Relaxed structures: Ca2AgZn2P3

In Ca2AgZn2P3, one P atom in 18 (4-fold site) was replaced by S or Ge. All runs used one cell of 48 atoms, in which the atoms and the lattice relaxed.

Ca2AgZn2P3 (P63/mmc), relaxed in r2SCAN:
{"group": "P6_3/mmc", "cell": {"a": 4.162, "c": 21.267}, "sites": [["Ag", "2d", "1/3", "2/3", 0.75], ["Ca", "4e", 0, 0, 0.1562], ["P", "2c", "1/3", "2/3", 0.25], ["P", "4f", "1/3", "2/3", 0.5742], ["Zn", "4f", "1/3", "2/3", 0.0425]]}

Ca2AgZn2P3 (P63/mmc), relaxed in PBEsol:
{"group": "P6_3/mmc", "cell": {"a": 4.126, "c": 21.003}, "sites": [["Ag", "2c", "1/3", "2/3", 0.25], ["Ca", "4e", 0, 0, 0.1554], ["P", "2d", "1/3", "2/3", 0.75], ["P", "4f", "1/3", "2/3", 0.0746], ["Zn", "4f", "1/3", "2/3", 0.543]]}

Ca2AgZn2P3 (P63/mmc), relaxed in r2SCAN+D3(BJ):
{"group": "P6_3/mmc", "cell": {"a": 4.139, "c": 21.048}, "sites": [["Ag", "2c", "1/3", "2/3", 0.25], ["Ca", "4e", 0, 0, 0.1563], ["P", "2d", "1/3", "2/3", 0.75], ["P", "4f", "1/3", "2/3", 0.0746], ["Zn", "4f", "1/3", "2/3", 0.5429]]}

Ca2AgZn2P3 (P63/mmc), relaxed in HSE06:
{"group": "P6_3/mmc", "cell": {"a": 4.179, "c": 21.337}, "sites": [["Ag", "2c", "1/3", "2/3", 0.25], ["Ca", "4e", 0, 0, 0.1574], ["P", "2d", "1/3", "2/3", 0.75], ["P", "4f", "1/3", "2/3", 0.0748], ["Zn", "4f", "1/3", "2/3", 0.5425]]}

S substituting for P (4-fold site) in Ca2AgZn2P3 (P63/mmc), 1 in 18, relaxed in r2SCAN:
{"group": "P31m", "cell": {"a": 7.235, "c": 21.14}, "sites": [["Ag", "1a", 0, 0, 0.2537], ["Ag", "2b", "1/3", "2/3", 0.2515], ["Ag", "3c", 0, 0.3332, 0.7486], ["Ca", "3c", 0, 0.6653, 0.345], ["Ca", "3c", 0, 0.6655, 0.8421], ["Ca", "3c", 0, 0.6667, 0.6556], ["Ca", "3c", 0, 0.6697, 0.1585], ["P", "1a", 0, 0, 0.4257], ["P", "1a", 0, 0, 0.7519], ["P", "2b", "1/3", "2/3", 0.0752], ["P", "2b", "1/3", "2/3", 0.426], ["P", "2b", "1/3", "2/3", 0.7517], ["P", "3c", 0, 0.3309, 0.9273], ["P", "3c", 0, 0.333, 0.2482], ["P", "3c", 0, 0.3333, 0.5743], ["S", "1a", 0, 0, 0.0743], ["Zn", "1a", 0, 0, 0.543], ["Zn", "1a", 0, 0, 0.9538], ["Zn", "2b", "1/3", "2/3", 0.5431], ["Zn", "2b", "1/3", "2/3", 0.9552], ["Zn", "3c", 0, 0.333, 0.4573], ["Zn", "3c", 0, 0.3599, 0.0406]]}

S substituting for P (4-fold site) in Ca2AgZn2P3 (P63/mmc), 1 in 18, relaxed in PBEsol:
{"group": "P31m", "cell": {"a": 7.176, "c": 20.873}, "sites": [["Ag", "1a", 0, 0, 0.254], ["Ag", "2b", "1/3", "2/3", 0.2513], ["Ag", "3c", 0, 0.3332, 0.7485], ["Ca", "3c", 0, 0.665, 0.3451], ["Ca", "3c", 0, 0.6653, 0.8424], ["Ca", "3c", 0, 0.6667, 0.6555], ["Ca", "3c", 0, 0.6697, 0.1582], ["P", "1a", 0, 0, 0.4251], ["P", "1a", 0, 0, 0.752], ["P", "2b", "1/3", "2/3", 0.0759], ["P", "2b", "1/3", "2/3", 0.4255], ["P", "2b", "1/3", "2/3", 0.7518], ["P", "3c", 0, 0.3312, 0.9267], ["P", "3c", 0, 0.333, 0.2481], ["P", "3c", 0, 0.3332, 0.5748], ["S", "1a", 0, 0, 0.0739], ["Zn", "1a", 0, 0, 0.5434], ["Zn", "1a", 0, 0, 0.9528], ["Zn", "2b", "1/3", "2/3", 0.5436], ["Zn", "2b", "1/3", "2/3", 0.9552], ["Zn", "3c", 0, 0.3329, 0.4568], ["Zn", "3c", 0, 0.3562, 0.0413]]}

S substituting for P (4-fold site) in Ca2AgZn2P3 (P63/mmc), 1 in 18, relaxed in r2SCAN+D3(BJ):
{"group": "P31m", "cell": {"a": 7.194, "c": 20.921}, "sites": [["Ag", "1a", 0, 0, 0.254], ["Ag", "2b", "1/3", "2/3", 0.2515], ["Ag", "3c", 0, 0.3332, 0.7484], ["Ca", "3c", 0, 0.6651, 0.3449], ["Ca", "3c", 0, 0.6654, 0.8421], ["Ca", "3c", 0, 0.6667, 0.6557], ["Ca", "3c", 0, 0.6697, 0.1584], ["P", "1a", 0, 0, 0.4253], ["P", "1a", 0, 0, 0.752], ["P", "2b", "1/3", "2/3", 0.0756], ["P", "2b", "1/3", "2/3", 0.4256], ["P", "2b", "1/3", "2/3", 0.7517], ["P", "3c", 0, 0.331, 0.9269], ["P", "3c", 0, 0.333, 0.2481], ["P", "3c", 0, 0.3333, 0.5746], ["S", "1a", 0, 0, 0.0743], ["Zn", "1a", 0, 0, 0.5433], ["Zn", "1a", 0, 0, 0.9532], ["Zn", "2b", "1/3", "2/3", 0.5435], ["Zn", "2b", "1/3", "2/3", 0.955], ["Zn", "3c", 0, 0.333, 0.457], ["Zn", "3c", 0, 0.3582, 0.0411]]}

Ge substituting for P (4-fold site) in Ca2AgZn2P3 (P63/mmc), 1 in 18, relaxed in r2SCAN:
{"group": "P31m", "cell": {"a": 7.195, "c": 21.404}, "sites": [["Ag", "1a", 0, 0, 0.2408], ["Ag", "2b", "1/3", "2/3", 0.2499], ["Ag", "3c", 0, 0.3336, 0.7514], ["Ca", "3c", 0, 0.6564, 0.1529], ["Ca", "3c", 0, 0.6666, 0.6562], ["Ca", "3c", 0, 0.6682, 0.8459], ["Ca", "3c", 0, 0.6714, 0.3439], ["Ge", "1a", 0, 0, 0.0796], ["P", "1a", 0, 0, 0.4268], ["P", "1a", 0, 0, 0.7485], ["P", "2b", "1/3", "2/3", 0.0726], ["P", "2b", "1/3", "2/3", 0.4261], ["P", "2b", "1/3", "2/3", 0.748], ["P", "3c", 0, 0.3334, 0.5741], ["P", "3c", 0, 0.3335, 0.253], ["P", "3c", 0, 0.3347, 0.9243], ["Zn", "1a", 0, 0, 0.5426], ["Zn", "1a", 0, 0, 0.9607], ["Zn", "2b", "1/3", "2/3", 0.5422], ["Zn", "2b", "1/3", "2/3", 0.9578], ["Zn", "3c", 0, 0.3297, 0.0433], ["Zn", "3c", 0, 0.3344, 0.4578]]}

Ge substituting for P (4-fold site) in Ca2AgZn2P3 (P63/mmc), 1 in 18, relaxed in PBEsol:
{"group": "P31m", "cell": {"a": 7.138, "c": 21.122}, "sites": [["Ag", "1a", 0, 0, 0.2376], ["Ag", "2b", "1/3", "2/3", 0.2507], ["Ag", "3c", 0, 0.3335, 0.7513], ["Ca", "3c", 0, 0.6525, 0.1532], ["Ca", "3c", 0, 0.6665, 0.656], ["Ca", "3c", 0, 0.668, 0.8457], ["Ca", "3c", 0, 0.6735, 0.3438], ["Ge", "1a", 0, 0, 0.0817], ["P", "1a", 0, 0, 0.4265], ["P", "1a", 0, 0, 0.7486], ["P", "2b", "1/3", "2/3", 0.0728], ["P", "2b", "1/3", "2/3", 0.4253], ["P", "2b", "1/3", "2/3", 0.7483], ["P", "3c", 0, 0.3329, 0.2531], ["P", "3c", 0, 0.3335, 0.5747], ["P", "3c", 0, 0.3339, 0.924], ["Zn", "1a", 0, 0, 0.5432], ["Zn", "1a", 0, 0, 0.9604], ["Zn", "2b", "1/3", "2/3", 0.5425], ["Zn", "2b", "1/3", "2/3", 0.9572], ["Zn", "3c", 0, 0.3301, 0.0437], ["Zn", "3c", 0, 0.3348, 0.4573]]}

Ge substituting for P (4-fold site) in Ca2AgZn2P3 (P63/mmc), 1 in 18, relaxed in r2SCAN+D3(BJ):
{"group": "P31m", "cell": {"a": 7.155, "c": 21.181}, "sites": [["Ag", "1a", 0, 0, 0.2391], ["Ag", "2b", "1/3", "2/3", 0.25], ["Ag", "3c", 0, 0.3336, 0.7515], ["Ca", "3c", 0, 0.6549, 0.1531], ["Ca", "3c", 0, 0.6666, 0.6562], ["Ca", "3c", 0, 0.6681, 0.8457], ["Ca", "3c", 0, 0.6723, 0.3438], ["Ge", "1a", 0, 0, 0.0805], ["P", "1a", 0, 0, 0.4265], ["P", "1a", 0, 0, 0.7485], ["P", "2b", "1/3", "2/3", 0.0728], ["P", "2b", "1/3", "2/3", 0.4256], ["P", "2b", "1/3", "2/3", 0.7482], ["P", "3c", 0, 0.3332, 0.2531], ["P", "3c", 0, 0.3334, 0.5745], ["P", "3c", 0, 0.3344, 0.924], ["Zn", "1a", 0, 0, 0.543], ["Zn", "1a", 0, 0, 0.9606], ["Zn", "2b", "1/3", "2/3", 0.5424], ["Zn", "2b", "1/3", "2/3", 0.9574], ["Zn", "3c", 0, 0.3296, 0.0435], ["Zn", "3c", 0, 0.3346, 0.4575]]}

Ge substituting for P (4-fold site) in Ca2AgZn2P3 (P63/mmc), 1 in 18, relaxed in HSE06:
{"group": "P31m", "cell": {"a": 7.23, "c": 21.455}, "sites": [["Ag", "1a", 0, 0, 0.2394], ["Ag", "2b", "1/3", "2/3", 0.2504], ["Ag", "3c", 0, 0.3336, 0.7513], ["Ca", "3c", 0, 0.6548, 0.1531], ["Ca", "3c", 0, 0.6665, 0.6567], ["Ca", "3c", 0, 0.6682, 0.8454], ["Ca", "3c", 0, 0.6725, 0.3437], ["Ge", "1a", 0, 0, 0.0805], ["P", "1a", 0, 0, 0.4263], ["P", "1a", 0, 0, 0.7486], ["P", "2b", "1/3", "2/3", 0.0731], ["P", "2b", "1/3", "2/3", 0.4255], ["P", "2b", "1/3", "2/3", 0.7481], ["P", "3c", 0, 0.3334, 0.5747], ["P", "3c", 0, 0.3335, 0.253], ["P", "3c", 0, 0.3347, 0.9237], ["Zn", "1a", 0, 0, 0.5428], ["Zn", "1a", 0, 0, 0.9606], ["Zn", "2b", "1/3", "2/3", 0.5423], ["Zn", "2b", "1/3", "2/3", 0.9577], ["Zn", "3c", 0, 0.3298, 0.043], ["Zn", "3c", 0, 0.3347, 0.458]]}
